Relaxed point defects in MoCaBa2O6 (Fm-3m)

Each is one defect in a periodic cell, named by the atoms that it adds and removes. Nearby atoms may have rearranged, and its site needn't be the most stable one. Unless it was free, the lattice is the bulk crystal's, which may come from another functional.

O in place of one Ba atom (Ba11Ca6Mo6O37, charge -2), loosely relaxed in r2SCAN:
60
Lattice="8.3909 4.1954 -4.1954 4.1954 -8.3909 -4.1954 -4.1954 -4.1954 -8.3909" pbc="T T T"
Ba 6.271 -6.248 -14.658
O 8.78 -7.073 -14.459
O 4.201 -6.436 -12.792
O 2.341 -8.353 -12.67
O 6.169 -8.25 -12.681
Mo 4.22 -8.379 -12.584
Ca 4.188 -4.183 -12.565
Mo 8.391 -4.154 -12.528
O 6.433 -4.145 -12.462
O 4.17 -1.918 -12.38
O 8.376 -5.969 -12.101
O 4.227 -0.026 -10.783
O 4.3 -8.147 -10.716
O 0.068 -4.013 -10.674
O 8.333 -3.784 -10.617
Ba 6.249 -6.238 -10.488
Ba 2.087 -2.029 -10.493
Ba 6.295 -2.01 -10.532
Ba 2.043 -6.289 -10.429
O 4.102 -4.381 -10.267
O -0.125 -8.404 -10.206
O -2.314 -4.258 -8.654
O 8.325 -6.48 -8.57
Ca 4.127 -8.449 -8.503
O -0.059 -6.367 -8.513
O 10.664 -4.294 -8.536
O 4.146 -2.271 -8.534
Mo 4.178 -4.176 -8.36
O 6.099 -4.156 -8.405
Ca 8.406 -4.164 -8.415
Ca 4.261 0.115 -8.435
O 1.882 -8.221 -8.317
O 2.255 -4.214 -8.302
Ca -0.074 -4.11 -8.339
O 0.199 -1.855 -8.316
O 4.24 -6.116 -8.194
O 8.49 -1.919 -8.165
O 6.536 -0.116 -8.209
O 4.234 -4.03 -6.437
O 8.495 0.183 -6.432
O 4.135 -8.776 -6.268
Ba 6.346 -6.253 -6.34
Ba 2.028 -6.242 -6.312
Ba 2.129 -2.126 -6.275
Ba 6.335 -2.109 -6.28
Ba 6.289 2.022 -6.302
O 8.418 -4.328 -6.159
O 0.011 -4.402 -6.071
O 4.147 -0.184 -6.106
O 4.131 -6.586 -4.593
O 0.122 -2.322 -4.32
O 6.1 0.032 -4.258
Mo 0.008 -4.182 -4.192
O 1.989 -4.241 -4.202
Mo 4.18 -0.017 -4.201
Ca 4.274 -4.335 -4.096
O 2.265 -0.043 -4.146
O 4.237 -1.94 -4.014
Ba 2.148 -2.175 -2.131
Mo 0.004 -0.051 -0.264

O in place of one Ba atom (Ba11Ca6Mo6O37, charge -4), loosely relaxed in r2SCAN:
60
Lattice="8.3909 4.1954 -4.1954 4.1954 -8.3909 -4.1954 -4.1954 -4.1954 -8.3909" pbc="T T T"
Ba 6.126 -6.245 -14.631
O 4.037 -1.937 -12.766
O 6.188 -8.397 -12.747
Ca 4.206 -4.122 -12.551
Mo 4.217 -8.381 -12.546
O 2.348 -8.167 -12.481
O 4.364 -6.418 -12.5
Mo 0.061 -12.402 -12.406
O 8.255 -5.994 -12.419
O 6.471 -4.034 -12.416
O 0.104 -11.042 -11.054
O 4.456 -8.371 -10.68
O 0.058 -4.255 -10.676
O 4.307 -0.777 -10.676
O 8.505 -4.109 -10.6
Ba 6.317 -6.272 -10.516
Ba 2.142 -2.086 -10.529
Ba 6.421 -2.114 -10.482
Ba 2.087 -6.273 -10.437
O 4.103 -4.133 -10.265
O -0.113 -8.139 -10.22
Ca 4.318 0.198 -8.689
O -2.277 -4.291 -8.498
O 6.14 -4.326 -8.461
O 0.031 -1.855 -8.49
Ca 4.177 -8.427 -8.402
Mo 0.031 -8.346 -8.381
O 1.91 -8.331 -8.415
O 8.577 -6.501 -8.395
O 4.104 -6.091 -8.389
Ca 8.437 -4.195 -8.368
O 0.056 -6.373 -8.277
Ca -0.037 -4.122 -8.336
O 2.29 -4.051 -8.289
Mo 4.22 -4.149 -8.337
O 10.705 -4.039 -8.265
O 4.36 -2.249 -8.295
O 8.282 -1.933 -8.322
O 6.562 0.1 -8.238
Ba 6.353 -6.354 -6.365
O 4.305 -4.135 -6.44
O 8.502 0.008 -6.436
Ba 2.123 -6.332 -6.3
Ba 2.174 -2.09 -6.297
Ba 6.307 -2.071 -6.3
Ba 6.397 2.188 -6.253
O 4.121 -8.57 -6.206
O 0.084 -4.256 -6.073
O 8.308 -4.071 -6.104
O 4.151 -0.002 -6.147
O 4.315 -6.491 -4.986
O 1.983 -4.429 -4.167
Mo 0.046 -4.165 -4.203
O 0.306 -2.304 -4.2
O 4.074 -1.953 -4.243
O 6.123 -0.193 -4.245
Mo 4.21 -0.058 -4.238
O 2.301 0.147 -4.176
Ca 4.292 -4.502 -4.009
Ba 1.984 -2.045 -1.995

O in place of one Ba atom (Ba11Ca6Mo6O37, charge -1, atomic moments summing to 0.8 μB), loosely relaxed in r2SCAN:
60
Lattice="8.3909 4.1954 -4.1954 4.1954 -8.3909 -4.1954 -4.1954 -4.1954 -8.3909" pbc="T T T"
Ba 6.223 -6.24 -14.679
O 9.42 -7.126 -14.478
O 6.169 -8.323 -12.807
O 4.249 -6.431 -12.733
Mo 4.206 -8.384 -12.59
O 2.332 -8.292 -12.55
Ca 4.184 -4.161 -12.567
O 6.44 -4.101 -12.387
O 8.285 -6.031 -12.283
O 4.191 -1.847 -12.327
O 4.413 -8.209 -10.725
O 0.1 -4.069 -10.665
O 4.493 0.201 -10.698
O 8.501 -3.967 -10.626
Ba 2.054 -6.295 -10.477
Ba 6.256 -6.23 -10.495
Ba 2.059 -2.1 -10.455
Ba 6.355 -2.133 -10.477
O -0.214 -8.441 -10.254
O 4.036 -4.342 -10.278
O -2.363 -4.235 -8.734
Ca 4.119 -8.444 -8.528
O 1.86 -8.27 -8.459
O 8.362 -6.479 -8.518
O -0.061 -6.403 -8.482
O 6.095 -4.179 -8.488
O 4.176 -2.26 -8.533
Mo -0.007 -8.372 -8.384
Mo 4.171 -4.181 -8.375
Ca 8.421 -4.179 -8.394
O 0.124 -1.865 -8.352
Ca 4.239 0.071 -8.383
O 2.248 -4.178 -8.255
Ca -0.105 -4.122 -8.339
O 4.191 -6.114 -8.236
O 8.445 -1.926 -8.215
O 10.731 -4.211 -8.149
O 6.515 -0.093 -8.138
O 4.291 -4.05 -6.461
O 8.546 0.142 -6.429
Ba 6.191 1.997 -6.361
O 3.908 -8.688 -6.264
Ba 2.013 -6.216 -6.347
Ba 6.338 -6.225 -6.344
Ba 2.083 -2.12 -6.284
Ba 6.351 -2.115 -6.266
O -0.076 -4.377 -6.069
O 8.288 -4.296 -6.146
O 4.055 -0.131 -6.103
Mo 4.165 -8.419 -4.502
O 4.125 -6.558 -4.529
O 1.956 -4.234 -4.275
O 0.086 -2.313 -4.264
O 6.086 0.013 -4.312
Mo -0.009 -4.178 -4.193
Mo 4.163 -0.018 -4.185
Ca 4.254 -4.298 -4.131
O 4.199 -1.936 -4.068
O 2.25 -0.011 -4.058
Ba 2.136 -2.18 -2.146

O in place of one Ba atom (Ba11Ca6Mo6O37, charge -3, atomic moments summing to 0.9 μB), loosely relaxed in r2SCAN:
60
Lattice="8.3909 4.1954 -4.1954 4.1954 -8.3909 -4.1954 -4.1954 -4.1954 -8.3909" pbc="T T T"
Ba 6.17 -6.256 -14.646
O 6.185 -8.415 -12.739
O 4.051 -1.926 -12.74
Ca 4.21 -4.138 -12.554
Mo 0.059 -12.499 -12.512
Mo 4.217 -8.376 -12.543
O 2.351 -8.145 -12.493
O 4.386 -6.42 -12.529
O 8.254 -6.03 -12.468
O 6.477 -4.035 -12.417
O 0.245 -11.129 -11.148
O 4.45 -8.357 -10.676
O 0.09 -4.236 -10.67
O 4.284 -0.654 -10.667
O 8.499 -4.136 -10.616
Ba 6.32 -6.263 -10.513
Ba 2.115 -2.075 -10.499
Ba 6.409 -2.113 -10.486
Ba 2.094 -6.269 -10.427
O 4.084 -4.133 -10.267
O -0.125 -8.207 -10.247
O -2.273 -4.324 -8.544
O 6.135 -4.326 -8.476
O 0.016 -1.854 -8.491
Ca 4.297 0.111 -8.54
Mo 0.032 -8.369 -8.396
Ca 4.177 -8.419 -8.399
O 1.907 -8.34 -8.406
O 8.571 -6.49 -8.385
O 4.094 -6.089 -8.38
Ca 8.434 -4.188 -8.373
O 0.064 -6.393 -8.312
Mo 4.217 -4.154 -8.345
Ca -0.037 -4.126 -8.332
O 2.289 -4.049 -8.265
O 10.708 -4.044 -8.265
O 4.363 -2.251 -8.304
O 8.298 -1.93 -8.333
O 6.557 0.089 -8.198
O 4.329 -4.135 -6.445
O 8.536 -0.006 -6.432
Ba 2.096 -6.315 -6.291
Ba 6.352 -6.321 -6.343
Ba 2.147 -2.09 -6.293
Ba 6.335 -2.072 -6.296
Ba 6.365 2.167 -6.268
O 4.101 -8.528 -6.168
O 0.054 -4.258 -6.067
O 8.316 -4.088 -6.11
O 4.123 0.008 -6.133
O 4.285 -6.465 -4.866
O 6.12 -0.177 -4.266
O 1.981 -4.391 -4.187
Mo 0.036 -4.161 -4.196
O 0.278 -2.296 -4.174
O 4.062 -1.94 -4.226
Mo 4.209 -0.037 -4.217
Ca 4.276 -4.34 -4.094
O 2.3 0.152 -4.133
Ba 2.032 -2.075 -2.024

O in place of one Ba atom (Ba11Ca6Mo6O37, charge +1, atomic moments summing to 0.9 μB), loosely relaxed in r2SCAN:
60
Lattice="8.3909 4.1954 -4.1954 4.1954 -8.3909 -4.1954 -4.1954 -4.1954 -8.3909" pbc="T T T"
Ba 6.35 -6.338 -14.482
O 2.303 -8.38 -12.671
O 4.482 -1.835 -12.66
Mo 4.182 -8.393 -12.564
O 6.154 -8.318 -12.61
O 8.381 -6.068 -12.584
O 4.161 -6.439 -12.518
Ca 4.185 -4.156 -12.533
O 6.449 -4.214 -12.508
O 4.272 -8.4 -10.695
O -0.001 -4.252 -10.704
O 8.346 -4.212 -10.654
O 3.994 -0.136 -10.743
Ba 2.121 -6.382 -10.512
Ba 6.261 -6.298 -10.492
Ba 6.268 -2.24 -10.477
Ba 2.046 -2.115 -10.473
O -0.119 -8.219 -10.277
O 4.092 -4.128 -10.277
O 10.605 -4.426 -8.662
O 8.444 -1.818 -8.697
O 0.119 -1.882 -8.584
Ca 0.114 -4.173 -8.527
Ca 4.262 0.02 -8.474
Mo -0.002 -8.381 -8.396
Ca 4.167 -8.435 -8.401
O 4.203 -6.117 -8.441
Mo 4.196 -4.2 -8.357
O 6.108 -4.164 -8.424
Mo 12.358 -4.185 -8.401
Ca 8.353 -4.14 -8.401
O 1.882 -8.226 -8.297
O 8.318 -6.459 -8.347
O -0.119 -6.38 -8.278
O 4.184 -2.276 -8.323
O 2.273 -4.191 -8.234
O 6.538 -0.113 -8.178
Mo 8.392 0.016 -8.159
O -2.107 -3.784 -7.893
O -1.809 -3.414 -6.603
O 4.285 -4.269 -6.452
Ba 2.067 -6.254 -6.369
Ba 2.132 -1.984 -6.357
O 8.657 -0.208 -6.406
Ba 6.107 2.078 -6.406
Ba 6.345 -6.199 -6.33
O -0.524 -3.776 -6.303
O 8.455 -4.031 -6.156
Ba 6.256 -2.155 -6.222
O 4.168 0.065 -6.161
O 4.6 -8.274 -5.994
O 1.791 -4.071 -4.595
O 4.258 -1.918 -4.267
O 6.109 0.103 -4.29
O 3.901 -6.525 -4.151
Ca 4.191 -4.255 -4.158
O 2.278 -0.058 -4.245
Mo 4.179 0.012 -4.25
O -0.046 -2.317 -3.916
Ba 2.171 -2.057 -2.09

O in place of one Ca atom (Ba12Ca5Mo6O37, charge +2), loosely relaxed in r2SCAN:
60
Lattice="8.3909 4.1954 -4.1954 4.1954 -8.3909 -4.1954 -4.1954 -4.1954 -8.3909" pbc="T T T"
Ba 6.351 -6.306 -14.859
Mo 4.143 -8.373 -12.835
O 8.548 -6.022 -12.658
Ca 4.14 -4.236 -12.599
Mo 8.17 -4.188 -12.565
O 4.185 -1.936 -12.576
O 2.339 -8.368 -12.383
O 5.987 -8.388 -12.429
O 6.409 -4.191 -12.387
O 4.191 -6.545 -12.329
O 8.755 -4.236 -10.789
Ba 2.013 -10.571 -10.572
O 0.076 -4.229 -10.642
O 4.172 0.005 -10.618
Ba 2.062 -6.225 -10.517
Ba 2.11 -2.15 -10.533
Ba 6.096 -2.033 -10.44
Ba 6.142 -6.444 -10.301
O 4.071 -4.087 -10.315
O -0.018 -8.337 -10.239
O 4.201 -8.646 -10.119
O 3.847 -8.749 -8.81
O 2.549 -8.457 -8.645
O 6.12 -4.151 -8.561
Ca 8.382 -4.225 -8.532
O 8.396 -1.933 -8.506
Mo 8.391 -0.089 -8.473
O 0.211 -6.547 -8.357
O 4.168 -6.037 -8.446
O -2.275 -4.241 -8.363
Ca 0.005 -4.196 -8.387
Mo 4.185 -4.177 -8.396
O -0.044 -1.838 -8.426
O 6.481 -0.051 -8.372
Ca 4.132 0.059 -8.368
O 8.378 -6.454 -8.301
O 10.654 -4.181 -8.304
O 2.278 -4.128 -8.263
O 4.192 -2.211 -8.337
O 4.359 -4.201 -6.47
O 8.485 -0.031 -6.505
Ba 2.263 -6.359 -6.39
Ba 6.152 -6.44 -6.423
Ba 6.149 -2.027 -6.36
Ba 2.155 -2.11 -6.26
Ba 6.337 2.052 -6.294
O 8.319 -4.02 -6.216
O -0.048 -3.933 -6.093
O 4.152 0.088 -6.106
O 4.147 -8.339 -6.045
O 1.918 -4.227 -4.291
O 6.125 0.002 -4.267
Ca 4.226 -4.179 -4.193
O 4.216 -1.915 -4.236
Mo 4.182 0.015 -4.187
Mo 8.369 4.165 -4.213
O 4.218 -6.457 -4.142
O 2.323 -0.019 -4.14
O -0.028 -2.303 -3.851
Ba 1.999 -1.956 -2.225

O in place of one Ca atom (Ba12Ca5Mo6O37, charge -2), loosely relaxed in r2SCAN:
60
Lattice="8.3909 4.1954 -4.1954 4.1954 -8.3909 -4.1954 -4.1954 -4.1954 -8.3909" pbc="T T T"
Ba 6.266 -6.363 -14.742
O 6.125 -8.519 -12.862
Mo 4.23 -8.421 -12.624
O 4.312 -6.487 -12.629
Ca 4.133 -4.204 -12.572
Mo 8.11 -4.201 -12.561
O 7.976 -6.089 -12.532
O 4.106 -1.913 -12.495
O 2.311 -8.349 -12.4
O 6.343 -3.951 -12.215
O 4.424 -8.443 -10.776
O 0.302 -4.257 -10.688
O 8.659 -4.198 -10.737
Ba 2.279 -10.613 -10.622
O 4.411 0.071 -10.632
Ba 2.102 -2.124 -10.509
Ba 6.274 -1.983 -10.38
O -0.445 -8.39 -10.26
Ba 2.313 -6.551 -10.256
Ba 6.207 -6.431 -10.315
O 3.93 -4.221 -10.282
O 1.701 -8.874 -8.822
O 6.152 -4.151 -8.645
O -0.051 -1.97 -8.479
O 0.205 -6.56 -8.436
O 8.492 -6.464 -8.374
O -2.186 -4.337 -8.435
Ca 0.081 -4.266 -8.421
Mo -4.148 -4.206 -8.38
Mo 4.225 -4.168 -8.373
Ca 8.414 -4.205 -8.443
O 4.306 -2.223 -8.407
O 8.36 -1.928 -8.354
Ca 4.206 0.053 -8.372
O 4.312 -6.006 -8.319
O 10.715 -4.104 -8.281
O 6.517 0.087 -8.24
O 2.708 -8.093 -8.121
O 2.325 -4.107 -8.131
O 8.636 0.027 -6.467
Ba 6.477 2.304 -6.508
Ba 6.259 -6.347 -6.352
O 4.441 -4.123 -6.448
Ba 2.195 -6.299 -6.299
Ba 6.315 -2.095 -6.305
O 8.194 -4.202 -6.164
Ba 2.101 -2.044 -6.218
O -0.075 -4.274 -6.126
O 3.984 -0.016 -6.131
O 4.293 -8.401 -6.011
O 6.128 -0.017 -4.52
O 1.973 -4.281 -4.359
O 0.125 -2.332 -4.253
O 4.337 -6.463 -4.178
Mo 0.073 -4.178 -4.187
O 4.164 -1.93 -4.207
Mo 4.248 -0.006 -4.204
Ca 4.238 -4.189 -4.15
O 2.382 0.084 -4.02
Ba 2.051 -1.947 -2.235

O in place of one Ca atom (Ba12Ca5Mo6O37, charge +1, atomic moments summing to 0.9 μB), loosely relaxed in r2SCAN:
60
Lattice="8.3909 4.1954 -4.1954 4.1954 -8.3909 -4.1954 -4.1954 -4.1954 -8.3909" pbc="T T T"
Ba 6.308 -6.295 -14.874
Mo 4.137 -8.383 -12.796
O 8.597 -6.024 -12.673
Ca 4.154 -4.237 -12.593
Mo 8.173 -4.198 -12.567
O 4.224 -1.946 -12.616
O 2.329 -8.397 -12.362
O 5.995 -8.366 -12.43
O 4.163 -6.552 -12.332
O 6.419 -4.247 -12.328
O 8.787 -4.248 -10.793
O 0.083 -4.215 -10.645
O 4.223 -0.028 -10.627
Ba 2.077 -10.591 -10.537
Ba 2.053 -6.194 -10.519
Ba 2.125 -2.146 -10.538
Ba 6.184 -2.003 -10.415
Ba 6.132 -6.424 -10.291
O 4.061 -4.087 -10.309
O 4.215 -8.541 -10.156
O -0.081 -8.336 -10.244
O 3.803 -8.446 -8.855
O 2.461 -8.355 -8.752
O 6.12 -4.134 -8.567
Ca 8.389 -4.216 -8.525
O 8.416 -1.983 -8.479
O 0.164 -6.553 -8.366
O 4.184 -6.005 -8.41
O -2.272 -4.226 -8.43
Ca 0.001 -4.205 -8.388
Mo 4.184 -4.152 -8.386
Mo 8.401 -0.045 -8.409
Ca 4.134 0.065 -8.373
O 8.364 -6.453 -8.307
O 10.661 -4.222 -8.261
O 2.271 -4.12 -8.265
O 4.181 -2.199 -8.329
O -0.016 -1.848 -8.33
O 6.463 -0.059 -8.319
O 4.361 -4.174 -6.46
O 8.494 -0.205 -6.454
Ba 6.123 -6.44 -6.429
Ba 2.179 -6.291 -6.354
Ba 6.204 -2.015 -6.378
Ba 6.388 2.076 -6.35
O 8.303 -4.094 -6.182
Ba 2.099 -2.118 -6.226
O 4.086 -8.35 -6.056
O -0.075 -4.176 -6.116
O 4.144 0.099 -6.108
O 1.957 -4.261 -4.274
O 6.13 0.029 -4.27
Ca 4.232 -4.185 -4.187
O 4.225 -1.909 -4.226
Mo 4.187 0.023 -4.201
Mo 8.377 4.166 -4.215
O 4.224 -6.473 -4.142
O 0.025 -2.409 -4.051
O 2.323 -0.017 -4.127
Ba 1.968 -1.966 -2.257

O in place of one Ca atom (Ba12Ca5Mo6O37, charge -1, atomic moments summing to 0.8 μB), loosely relaxed in r2SCAN:
60
Lattice="8.3909 4.1954 -4.1954 4.1954 -8.3909 -4.1954 -4.1954 -4.1954 -8.3909" pbc="T T T"
Ba 6.258 -6.352 -14.734
O 6.121 -8.474 -12.82
Mo 4.211 -8.42 -12.611
O 4.312 -6.478 -12.6
Ca 4.162 -4.202 -12.576
Mo 4.211 -0.018 -12.583
O 8.197 -6.055 -12.532
Mo 8.169 -4.174 -12.54
O 4.094 -1.927 -12.512
O 2.293 -8.316 -12.431
O 6.403 -3.964 -12.254
O 4.378 -8.46 -10.768
O 0.27 -4.249 -10.682
O 8.754 -4.189 -10.741
Ba 2.241 -10.615 -10.632
O 4.394 0.051 -10.636
Ba 2.201 -6.35 -10.478
Ba 2.095 -2.098 -10.48
Ba 6.241 -1.99 -10.366
Ba 6.152 -6.458 -10.313
O 3.956 -4.191 -10.302
O -0.25 -8.39 -10.235
O 1.92 -8.79 -8.801
O 6.134 -4.203 -8.635
O -2.222 -4.344 -8.484
O -0.072 -1.963 -8.481
O 0.315 -6.559 -8.419
O 8.533 -6.472 -8.4
O 4.212 -6.02 -8.367
Ca 0.056 -4.262 -8.414
Mo 4.2 -4.176 -8.38
Ca 8.404 -4.203 -8.438
O 4.306 -2.231 -8.394
O 8.354 -1.934 -8.362
Ca 4.197 0.044 -8.375
O 2.914 -8.129 -8.182
O 2.306 -4.068 -8.162
O 10.698 -4.104 -8.228
O 6.5 0.06 -8.227
O 4.41 -4.153 -6.459
O 8.612 0.025 -6.46
Ba 2.19 -6.266 -6.275
Ba 6.24 -6.335 -6.348
Ba 6.317 -2.119 -6.312
Ba 6.374 2.105 -6.325
O 8.207 -4.204 -6.157
Ba 2.075 -2.048 -6.233
O -0.096 -4.274 -6.123
O 4.015 -0.004 -6.121
O 4.161 -8.427 -6.026
O 6.138 -0.077 -4.455
O 1.96 -4.277 -4.33
O 4.328 -6.472 -4.189
Mo 0.042 -4.179 -4.188
Ca 4.227 -4.194 -4.159
O 0.094 -2.341 -4.247
O 4.146 -1.929 -4.197
Mo 4.222 -0.006 -4.2
O 2.368 0.098 -4.021
Ba 1.985 -1.945 -2.255

O in place of one Mo atom (Ba12Ca6Mo5O37, charge +2), loosely relaxed in r2SCAN:
60
Lattice="8.3909 4.1954 -4.1954 4.1954 -8.3909 -4.1954 -4.1954 -4.1954 -8.3909" pbc="T T T"
Ba 6.246 -6.232 -14.664
O 6.129 -8.387 -12.693
O 2.276 -8.467 -12.574
Mo 4.199 -8.387 -12.606
O 4.132 -6.477 -12.623
O 8.525 -6.155 -12.626
Mo 8.381 -4.221 -12.61
O 6.498 -4.397 -12.521
Ca 4.237 -4.145 -12.549
O 4.737 -1.839 -12.405
O 5.447 -0.64 -11.961
O 4.779 -0.126 -10.762
O 4.282 -8.369 -10.686
O 8.481 -4.221 -10.688
O -0.043 -4.151 -10.637
Ba 2.097 -6.271 -10.509
Ba 6.305 -6.331 -10.503
Ba 2.151 -10.391 -10.416
Ba 2.078 -2.152 -10.433
O -0.087 -8.447 -10.344
O 4.177 -4.242 -10.285
Ba 6.423 -2.309 -10.27
O 1.908 -8.31 -8.507
O 10.726 -4.016 -8.513
Ca 4.184 -8.361 -8.406
O -0.142 -6.496 -8.426
O 8.39 -6.451 -8.407
Ca -0.046 -4.209 -8.371
O 2.225 -4.209 -8.377
Mo 4.173 -4.207 -8.377
O 6.122 -4.231 -8.352
Ca 8.41 -4.189 -8.396
O 4.171 -2.297 -8.428
O -0.028 -1.942 -8.377
Ca 4.239 -0.032 -8.445
Mo 8.38 0.025 -8.36
O 4.183 -6.11 -8.339
O 8.468 -1.897 -8.331
O 6.498 -0.059 -8.179
O 4.187 -4.15 -6.474
Ba 1.962 -6.172 -6.42
Ba 6.331 -6.187 -6.397
O 8.527 0.072 -6.427
Ba 2.093 -2.078 -6.31
Ba 6.297 -2.085 -6.251
Ba 6.241 2.072 -6.346
O 3.912 -8.234 -6.067
O -0.143 -4.189 -6.084
O 8.401 -4.232 -6.137
O 4.136 -0.016 -6.105
O 3.709 -7.938 -4.656
O 3.972 -6.517 -4.458
O 1.908 -4.09 -4.27
Ca 4.184 -4.177 -4.221
O -0.081 -2.24 -4.165
O 4.284 -1.899 -4.159
Mo 4.196 0.018 -4.193
O 6.126 0.11 -4.187
O 2.274 -0.017 -4.118
Ba 2.136 -2.164 -2.181

O in place of one Mo atom (Ba12Ca6Mo5O37, charge -2, atomic moments summing to 1.8 μB), loosely relaxed in r2SCAN:
60
Lattice="8.3909 4.1954 -4.1954 4.1954 -8.3909 -4.1954 -4.1954 -4.1954 -8.3909" pbc="T T T"
Ba 6.363 -6.309 -14.684
O 2.279 -8.418 -12.604
Mo 4.205 -8.413 -12.619
O 6.129 -8.364 -12.564
O 4.183 -6.474 -12.604
Ca 4.194 -4.223 -12.592
O 4.009 -2.044 -12.592
O 8.368 -6.111 -12.53
O 6.478 -4.171 -12.526
O 4.222 -8.34 -10.707
O 0.051 -4.197 -10.665
O 8.472 -4.184 -10.66
Ba 6.154 -1.915 -10.676
Ba 1.959 -10.661 -10.618
Ba 2.097 -6.304 -10.504
Ba 6.293 -6.279 -10.507
Ba 2.223 -2.031 -10.533
O 4.223 0.005 -10.43
O -0.019 -8.43 -10.301
O 4.182 -4.173 -10.304
Ca 4.178 -8.41 -8.508
Mo 0.014 -8.384 -8.387
O 1.918 -8.386 -8.444
O 0.026 -6.479 -8.416
O 8.501 -6.472 -8.399
O 4.183 -6.118 -8.446
O -2.087 -4.163 -8.399
Ca 0.07 -4.194 -8.386
O 2.308 -4.199 -8.353
Mo 4.221 -4.203 -8.385
O 6.121 -4.223 -8.404
Ca 8.336 -4.192 -8.4
O 10.599 -4.158 -8.375
O 11.976 -4.149 -8.391
O 0.06 -1.906 -8.385
O 8.44 -1.926 -8.354
O 4.203 -2.286 -8.329
Ca 4.208 0.008 -8.284
O 6.486 -0.03 -8.316
O 4.229 -4.23 -6.46
O 8.46 0.017 -6.473
O 4.185 -8.389 -6.359
Ba 2.161 -6.332 -6.277
Ba 2.117 -2.109 -6.262
Ba 6.304 -2.09 -6.288
Ba 6.407 2.15 -6.274
Ba 6.119 -6.481 -6.122
O -0.02 -4.246 -6.11
O 8.444 -4.171 -6.128
O 4.191 -0.023 -6.084
O 1.914 -4.141 -4.253
O -0.026 -2.283 -4.264
O 4 -6.359 -4.19
Mo 0.016 -4.205 -4.202
Ca 4.17 -4.153 -4.173
O 4.141 -1.921 -4.184
O 6.116 -0.126 -4.214
Mo 4.205 0.017 -4.162
O 2.287 0.06 -4.199
Ba 1.94 -1.935 -1.932

O in place of one Mo atom (Ba12Ca6Mo5O37, charge +3, atomic moments summing to 0.9 μB), loosely relaxed in r2SCAN:
60
Lattice="8.3909 4.1954 -4.1954 4.1954 -8.3909 -4.1954 -4.1954 -4.1954 -8.3909" pbc="T T T"
Ba 6.202 -6.215 -14.631
O 6.125 -8.413 -12.68
O 8.466 -6.146 -12.665
O 2.273 -8.461 -12.591
Mo 4.195 -8.394 -12.604
O 4.135 -6.485 -12.624
Ca 4.209 -4.21 -12.555
Mo 8.374 -4.211 -12.616
O 6.475 -4.323 -12.524
O 4.773 -1.791 -12.387
O 5.357 -0.637 -11.958
O 4.811 -0.16 -10.805
O 4.268 -8.379 -10.684
O 8.474 -4.241 -10.684
O -0.065 -4.172 -10.63
Ba 2.107 -6.28 -10.522
Ba 6.282 -6.331 -10.501
Ba 2.199 -10.329 -10.395
Ba 2.018 -2.201 -10.385
O -0.075 -8.428 -10.347
O 4.202 -4.206 -10.296
Ba 6.484 -2.371 -10.214
O 1.899 -8.305 -8.484
O 10.783 -4.044 -8.48
Ca 4.192 -8.349 -8.405
O -0.151 -6.483 -8.406
O 8.403 -6.454 -8.393
O 4.188 -6.1 -8.371
Ca -0.01 -4.208 -8.375
O 2.241 -4.203 -8.386
Mo 4.181 -4.201 -8.383
Ca 8.444 -4.206 -8.38
O 4.195 -2.286 -8.44
O -0.049 -1.951 -8.373
Ca 4.21 -0.029 -8.379
Mo 8.374 0.03 -8.372
O 6.142 -4.229 -8.347
O 8.459 -1.901 -8.321
O 6.474 -0.052 -8.256
O 4.182 -4.146 -6.485
Ba 1.974 -6.162 -6.426
Ba 6.354 -6.166 -6.42
O 8.465 0.099 -6.436
Ba 6.2 2.045 -6.366
Ba 2.104 -2.067 -6.294
Ba 6.28 -2.088 -6.246
O 3.932 -8.237 -6.052
O -0.149 -4.197 -6.098
O 8.417 -4.234 -6.132
O 4.143 -0.001 -6.099
O 3.728 -7.926 -4.667
O 3.995 -6.531 -4.439
O 1.9 -4.116 -4.272
Ca 4.192 -4.176 -4.234
O -0.067 -2.237 -4.175
O 4.275 -1.9 -4.165
Mo 4.193 0.016 -4.187
O 6.123 0.106 -4.159
O 2.272 0 -4.13
Ba 2.19 -2.187 -2.25

O in place of one Mo atom (Ba12Ca6Mo5O37, charge +1, atomic moments summing to 0.9 μB), loosely relaxed in r2SCAN:
60
Lattice="8.3909 4.1954 -4.1954 4.1954 -8.3909 -4.1954 -4.1954 -4.1954 -8.3909" pbc="T T T"
Ba 6.377 -6.242 -14.764
O 6.147 -8.436 -12.66
O 8.505 -6.146 -12.695
Mo 4.215 -8.37 -12.614
O 2.305 -8.317 -12.609
O 4.219 -6.462 -12.632
O 6.492 -4.388 -12.611
Ca 4.241 -4.163 -12.558
O 4.728 -1.92 -12.317
O 5.319 -0.678 -11.868
O 4.271 -8.357 -10.691
O 8.383 -4.271 -10.695
O 4.584 -0.21 -10.706
O -0.087 -4.161 -10.619
Ba 2.043 -10.397 -10.527
Ba 2.104 -6.259 -10.494
Ba 6.287 -6.318 -10.526
Ba 2.118 -2.118 -10.477
O -0.06 -8.302 -10.334
O 4.216 -4.262 -10.279
Ba 6.453 -2.282 -10.252
O 10.622 -4.21 -8.764
O 1.89 -8.318 -8.49
Mo -0.016 -8.383 -8.41
Ca 4.163 -8.369 -8.423
O 8.395 -6.449 -8.382
Ca 0.017 -4.199 -8.358
O 2.239 -4.186 -8.397
Mo 4.186 -4.192 -8.372
Ca 8.403 -4.203 -8.387
O 4.194 -2.293 -8.417
O -0.095 -1.929 -8.366
Ca 4.236 -0.029 -8.421
O -0.147 -6.469 -8.347
O 4.161 -6.109 -8.303
O 6.123 -4.231 -8.323
O 8.508 -1.904 -8.328
O 6.5 -0.089 -8.236
O 4.161 -4.121 -6.471
O 8.477 0.089 -6.439
Ba 6.209 2.04 -6.388
Ba 2.137 -6.188 -6.278
Ba 6.24 -6.193 -6.297
Ba 2.095 -2.05 -6.312
Ba 6.315 -2.046 -6.241
O 3.945 -8.456 -6.148
O -0.114 -4.211 -6.094
O 8.447 -4.233 -6.136
O 4.151 0.031 -6.103
O 3.609 -8.208 -4.772
O 4.309 -6.263 -4.216
Mo -0.002 -4.159 -4.18
O 1.914 -4.07 -4.248
Ca 4.204 -4.096 -4.214
O -0.081 -2.253 -4.217
O 4.268 -1.853 -4.175
O 2.257 0.006 -4.151
Mo 4.175 0.046 -4.172
O 6.127 0.096 -4.143
Ba 2.099 -2.139 -2.146
